Relaxed structures: P-3m1 SrMg2As2(0001) on P42/mnm TiO2(100)

4 cells of SrMg2As2(0001) on 5 of TiO2(100), with [11-20] along [010]; the film is strained by +4.2% and −3.0% in the plane and −0.1% along its normal. The learned potential PET-MAD placed the film on the substrate, for up to three pairs of terminations. DFT then relaxed up to 6 Å on each side of the interface, with the rest of the substrate held and the rest of the film rigid, and the same atoms of each slab alone.

The interface (24 As, 24 Mg, 80 O, 12 Sr and 40 Ti atoms), relaxed in r2SCAN+rVV10:
180
Lattice="0 4.5875 0 -14.787 0 0 0 0 53.76" pbc="T T F"
O -11.831 1.715 6.874
O -8.874 1.715 6.874
O -5.917 1.715 6.874
O -2.959 1.715 6.874
O -0.002 1.715 6.874
Ti -13.312 2.211 7.849
Ti -10.354 2.211 7.849
Ti -7.397 2.211 7.849
Ti -4.44 2.211 7.849
Ti -1.482 2.211 7.849
O -14.784 3.413 8.631
O -11.827 3.413 8.631
O -8.87 3.413 8.631
O -5.912 3.413 8.631
O -2.955 3.413 8.631
O -13.307 1.005 9.218
O -10.35 1.005 9.218
O -7.393 1.005 9.218
O -4.435 1.005 9.218
O -1.478 1.005 9.218
Ti -11.839 4.555 10.091
Ti -8.882 4.555 10.091
Ti -5.924 4.555 10.091
Ti -2.967 4.555 10.091
Ti -0.01 4.555 10.091
O -13.309 3.74 10.986
O -10.352 3.74 10.986
O -7.394 3.74 10.986
O -4.437 3.74 10.986
O -1.479 3.74 10.986
O -11.829 1.45 11.5
O -8.872 1.45 11.5
O -5.914 1.45 11.5
O -2.957 1.45 11.5
O 0 1.45 11.5
Ti -13.308 2.294 12.405
Ti -10.351 2.294 12.405
Ti -7.394 2.294 12.405
Ti -4.436 2.294 12.405
Ti -1.479 2.294 12.405
O -11.83 3.192 13.302
O -8.872 3.192 13.302
O -5.915 3.192 13.302
O -2.957 3.192 13.302
O 0 3.192 13.302
O -13.308 0.898 13.8
O -10.351 0.898 13.8
O -7.394 0.898 13.8
O -4.436 0.898 13.8
O -1.479 0.898 13.8
Ti -11.83 0 14.698
Ti -8.872 0 14.698
Ti -5.915 0 14.698
Ti -2.957 0 14.698
Ti 0 0 14.698
O -13.308 3.689 15.596
O -10.351 3.689 15.596
O -7.394 3.689 15.596
O -4.436 3.689 15.596
O -1.479 3.689 15.596
O -11.83 1.396 16.094
O -8.872 1.396 16.094
O -5.915 1.396 16.094
O -2.957 1.396 16.094
O 0 1.396 16.094
Ti -13.308 2.294 16.992
Ti -10.351 2.294 16.992
Ti -7.394 2.294 16.992
Ti -4.436 2.294 16.992
Ti -1.479 2.294 16.992
O -11.83 3.192 17.89
O -8.872 3.192 17.89
O -5.915 3.192 17.89
O -2.957 3.192 17.89
O 0 3.192 17.89
O -13.308 0.898 18.388
O -10.351 0.898 18.388
O -7.394 0.898 18.388
O -4.436 0.898 18.388
O -1.479 0.898 18.388
Ti -11.83 0 19.286
Ti -8.872 0 19.286
Ti -5.915 0 19.286
Ti -2.957 0 19.286
Ti 0 0 19.286
O -13.319 3.721 20.184
O -10.349 3.706 20.196
O -7.388 3.705 20.2
O -4.428 3.721 20.212
O -1.486 3.718 20.239
O -11.804 1.416 20.683
O -8.87 1.39 20.735
O -5.916 1.418 20.717
O -2.931 1.423 20.743
O -0.058 1.428 20.706
Ti -13.317 2.264 21.541
Ti -10.349 2.305 21.545
Ti -7.394 2.288 21.573
Ti -4.431 2.263 21.597
Ti -1.482 2.318 21.598
O -8.863 3.312 22.442
O -14.752 3.274 22.539
O -11.866 3.272 22.451
O -5.907 3.281 22.524
O -2.979 3.285 22.588
O -13.325 1.008 22.902
O -4.429 1.031 23.028
O -10.368 1.121 23.096
O -7.379 1.099 23.106
O -1.473 1.068 23.184
Ti -11.781 4.554 23.734
Ti -8.922 4.523 23.813
Ti -5.975 4.547 23.807
Ti -14.775 4.558 23.829
Ti -2.945 4.529 23.91
O -10.368 3.805 24.69
O -1.404 3.81 24.85
O -7.474 3.916 24.854
O -4.503 4.233 24.992
O -13.215 4.41 24.979
Mg -8.435 3.11 26.586
Mg -12.527 0.396 26.832
Mg -1.269 3.059 26.752
Mg -4.833 0.309 26.889
As -9.761 0.763 27.442
As -2.371 0.737 27.694
As -6.052 2.651 27.73
As -13.582 2.718 27.771
Sr -10.977 2.877 29.491
Sr -7.337 0.513 29.576
Sr -3.606 2.866 29.633
Sr -14.727 0.519 29.661
As -12.234 0.554 31.557
As -4.858 0.552 31.574
As -8.556 2.84 31.56
As -1.161 2.842 31.593
Mg -9.725 0.551 32.367
Mg -2.332 0.551 32.367
Mg -13.422 2.845 32.367
Mg -6.028 2.845 32.367
Mg -12.256 0.55 34.261
Mg -4.862 0.55 34.261
Mg -8.559 2.844 34.261
Mg -1.165 2.844 34.261
As -9.748 0.551 35.068
As -2.354 0.551 35.068
As -13.444 2.845 35.068
As -6.051 2.845 35.068
Sr -14.686 0.551 37.008
Sr -7.293 0.551 37.008
Sr -10.989 2.845 37.008
Sr -3.596 2.845 37.008
As -12.231 0.552 38.946
As -4.837 0.552 38.946
As -8.534 2.845 38.946
As -1.141 2.845 38.946
Mg -9.725 0.551 39.752
Mg -2.332 0.551 39.752
Mg -13.422 2.845 39.752
Mg -6.028 2.845 39.752
Mg -12.256 0.55 41.646
Mg -4.862 0.55 41.646
Mg -8.559 2.844 41.646
Mg -1.165 2.844 41.646
As -9.748 0.551 42.453
As -2.354 0.551 42.453
As -13.444 2.845 42.453
As -6.051 2.845 42.453
Sr -14.672 0.555 44.371
Sr -7.279 0.555 44.371
Sr -10.976 2.849 44.371
Sr -3.582 2.849 44.371
As -12.236 0.551 46.386
As -4.842 0.551 46.386
As -8.539 2.845 46.386
As -1.145 2.845 46.386
Mg -9.728 0.552 46.96
Mg -2.335 0.552 46.96
Mg -13.425 2.845 46.96
Mg -6.031 2.845 46.96

The strained slab of P-3m1 SrMg2As2(0001) alone (24 As, 24 Mg and 12 Sr atoms), relaxed in r2SCAN+rVV10:
60
Lattice="0 4.5875 0 -14.787 0 0 0 0 33.6" pbc="T T F"
Mg -12.302 0.615 6.846
Mg -4.909 0.612 6.846
Mg -8.605 2.906 6.846
Mg -1.212 2.909 6.847
As -9.792 0.609 7.429
As -2.401 0.612 7.428
As -13.489 2.906 7.429
As -6.096 2.903 7.428
Sr -14.748 0.607 9.437
Sr -7.354 0.609 9.436
Sr -11.05 2.907 9.435
Sr -3.658 2.897 9.436
As -12.276 0.61 11.352
As -4.882 0.61 11.352
As -8.579 2.904 11.352
As -1.185 2.904 11.352
Mg -9.765 0.611 12.161
Mg -2.371 0.611 12.161
Mg -13.462 2.905 12.161
Mg -6.068 2.905 12.161
Mg -12.296 0.611 14.055
Mg -4.902 0.611 14.055
Mg -8.599 2.904 14.055
Mg -1.205 2.904 14.055
As -9.787 0.611 14.862
As -2.394 0.611 14.862
As -13.484 2.905 14.862
As -6.09 2.905 14.862
Sr -14.726 0.611 16.802
Sr -7.332 0.611 16.802
Sr -11.029 2.905 16.802
Sr -3.635 2.905 16.802
As -12.271 0.612 18.74
As -4.877 0.612 18.74
As -8.574 2.906 18.74
As -1.181 2.906 18.74
Mg -9.765 0.611 19.546
Mg -2.371 0.611 19.546
Mg -13.462 2.905 19.546
Mg -6.068 2.905 19.546
Mg -12.296 0.611 21.44
Mg -4.902 0.611 21.44
Mg -8.599 2.904 21.44
Mg -1.205 2.904 21.44
As -9.787 0.611 22.247
As -2.394 0.611 22.247
As -13.484 2.905 22.247
As -6.09 2.905 22.247
Sr -14.712 0.615 24.165
Sr -7.319 0.615 24.165
Sr -11.015 2.909 24.165
Sr -3.622 2.909 24.165
As -12.276 0.611 26.18
As -4.882 0.611 26.18
As -8.579 2.905 26.18
As -1.185 2.905 26.18
Mg -9.768 0.612 26.754
Mg -2.374 0.612 26.754
Mg -13.465 2.906 26.754
Mg -6.071 2.906 26.754
